Relaxed point defects in ThIr2B2C (I4/mmm)

Each is one defect in a periodic cell, named by the atoms that it adds and removes. Nearby atoms may have rearranged, and its site needn't be the most stable one. Unless it was free, the lattice is the bulk crystal's, which may come from another functional.

One interstitial H atom (B4C2HIr4Th2), relaxed in r2SCAN with the lattice free:
13
Lattice="3.9367 3.8568 0 3.94 -3.8601 0 -1.97 1.9301 -5.1943" pbc="T T T"
B 3.943 0.036 -3.695
B -0.013 0.076 -3.602
Ir 3.941 -1.887 -2.637
Ir 1.971 0.043 -2.621
Ir 5.899 0.04 -2.625
Ir 3.929 1.97 -2.633
B 1.957 -1.854 -1.656
B 1.973 1.966 -1.562
Th 3.838 -0.077 -0.032
H 5.91 0.724 -0.032
C 5.906 1.829 -0.032
C 1.958 1.931 -0.032
Th 4.025 3.75 -0.032
